Relaxed structures from a DFT study of Ti substituting for Si at the (110) twin boundary in MnP-type NiSi

They can include metastable forms and reference structures, such as a clean host or a free molecule. Learned potentials proposed many of the starting structures, and made any amorphous part.

A bicrystal and its third vector (Ni72Si71Ti), relaxed in r2SCAN:
144
Lattice="5.5689 6.1081 -0.0101 -5.5689 6.1081 -0.001 -0.0204 -0.0227 25.0785" pbc="T T T"
Ni -0.31 5.517 0.018
Ni 2.453 8.552 -0.008
Ni -0.312 11.627 0.005
Si -0.963 3.299 0.418
Si -0.962 9.407 0.406
Si -1.758 6.998 0.97
Si 3.805 6.998 0.975
Ni 0.384 1.607 1.334
Ni -2.457 4.823 1.311
Ni 3.11 4.821 1.299
Ni 0.388 7.715 1.334
Si -4.615 5.457 1.935
Si 0.953 5.462 1.932
Si 1.886 3.073 2.232
Si 1.893 9.18 2.237
Ni -0.35 3.757 2.738
Ni -0.344 9.859 2.725
Ni -3.112 6.892 2.858
Ni 2.456 6.893 2.868
Si -0.907 1.532 3.281
Si -0.905 7.634 3.268
Si -1.852 5.161 3.645
Si 3.723 5.159 3.621
Ni -2.441 2.937 4.209
Ni -5.222 5.922 4.16
Ni 0.342 5.916 4.163
Ni -2.442 9.044 4.184
Si 0.94 3.659 4.644
Si 0.945 9.774 4.645
Si -3.714 7.341 5.085
Si 1.855 7.342 5.09
Ni -0.343 1.965 5.541
Ni -0.339 8.073 5.521
Ni -3.123 5.086 5.585
Ni 2.445 5.086 5.557
Si -0.93 5.807 6.087
Si 4.644 5.796 6.052
Si -1.859 9.477 6.443
Si -1.868 3.367 6.484
Ni 0.327 4.087 6.947
Ni 0.345 10.19 6.944
Ni -2.442 7.212 6.999
Ni 3.135 7.204 6.994
Si 0.94 1.845 7.437
Si 0.936 7.946 7.441
Si 1.821 5.514 7.839
Si -3.727 5.504 7.881
Ni 5.243 6.245 8.307
Ni -0.345 6.255 8.342
Ni 2.446 3.27 8.352
Ni 2.446 9.353 8.407
Si -0.926 4.051 8.925
Si -0.944 10.126 8.86
Si 3.77 7.668 9.233
Si -1.894 7.663 9.257
Ni 0.296 8.412 9.65
Ni 0.387 2.351 9.662
Ni 3.146 5.457 9.688
Ni -2.464 5.446 9.795
Si -4.748 6.132 10.325
Si 0.947 6.11 10.289
Si 1.947 3.767 10.648
Si 1.777 9.907 10.603
Ni 2.384 7.728 11.022
Ni -3.165 7.543 11.193
Ni -0.393 10.431 11.209
Ni -0.29 4.346 11.252
Si -0.991 2.176 11.543
Si -1.013 8.25 11.57
Si -1.821 5.84 12.123
Ti 3.537 5.949 12.194
Ni 0.319 0.57 12.548
Ni -2.5 3.631 12.531
Ni 0.365 6.668 12.502
Ni 3.075 3.524 12.626
Si 0.941 2.733 12.992
Si 0.958 8.889 12.968
Si -3.825 5.188 13.53
Si 1.636 5.105 13.558
Ni -3.089 7.34 13.847
Ni -0.402 10.543 13.841
Ni -0.456 4.428 13.902
Ni 2.372 7.408 13.967
Si -0.925 6.691 14.459
Si 4.592 6.725 14.452
Si -1.94 3.006 14.819
Si -1.882 9.078 14.818
Ni 0.294 2.303 15.311
Ni 3.079 5.261 15.333
Ni 0.32 8.422 15.311
Ni -2.476 5.299 15.422
Si 0.85 4.529 15.838
Si 0.871 10.657 15.808
Si -3.748 7.016 16.178
Si 1.818 6.981 16.227
Ni 2.403 3.13 16.745
Ni -0.381 6.263 16.722
Ni 5.185 6.265 16.688
Ni 2.394 9.235 16.752
Si -0.988 2.406 17.231
Si -0.982 8.517 17.218
Si -1.899 4.839 17.648
Si 3.668 4.855 17.602
Ni 0.3 4.107 18.093
Ni -2.49 7.094 18.132
Ni 0.301 10.218 18.074
Ni 3.084 7.101 18.159
Si -4.691 6.379 18.61
Si 0.887 6.379 18.626
Si 1.817 2.703 19.013
Si 1.811 8.82 19.018
Ni -0.378 1.988 19.526
Ni 2.407 4.972 19.539
Ni -0.379 8.095 19.509
Ni -3.172 4.976 19.558
Si -0.977 4.244 20.004
Si -0.971 10.353 19.98
Si -1.887 6.673 20.431
Si 3.686 6.668 20.441
Ni -2.482 2.82 20.933
Ni -5.267 5.95 20.891
Ni 0.302 5.946 20.882
Ni -2.478 8.929 20.916
Si 0.898 2.065 21.449
Si 0.893 8.171 21.451
Si -3.733 4.542 21.817
Si 1.842 4.541 21.805
Ni -0.368 3.795 22.224
Ni -0.371 9.904 22.211
Ni -3.172 6.765 22.35
Ni 2.396 6.765 22.353
Si -0.935 6.08 22.84
Si 4.632 6.082 22.84
Si -1.872 8.471 23.145
Si -1.871 2.362 23.161
Ni 3.132 4.617 23.745
Ni 0.287 1.722 23.774
Ni -2.439 4.618 23.752
Ni 0.284 7.831 23.778
Si 0.984 3.899 24.103
Si 0.982 10.008 24.102
Si -3.789 6.307 24.67
Si 1.781 6.308 24.67
Ni -3.135 8.525 25.068
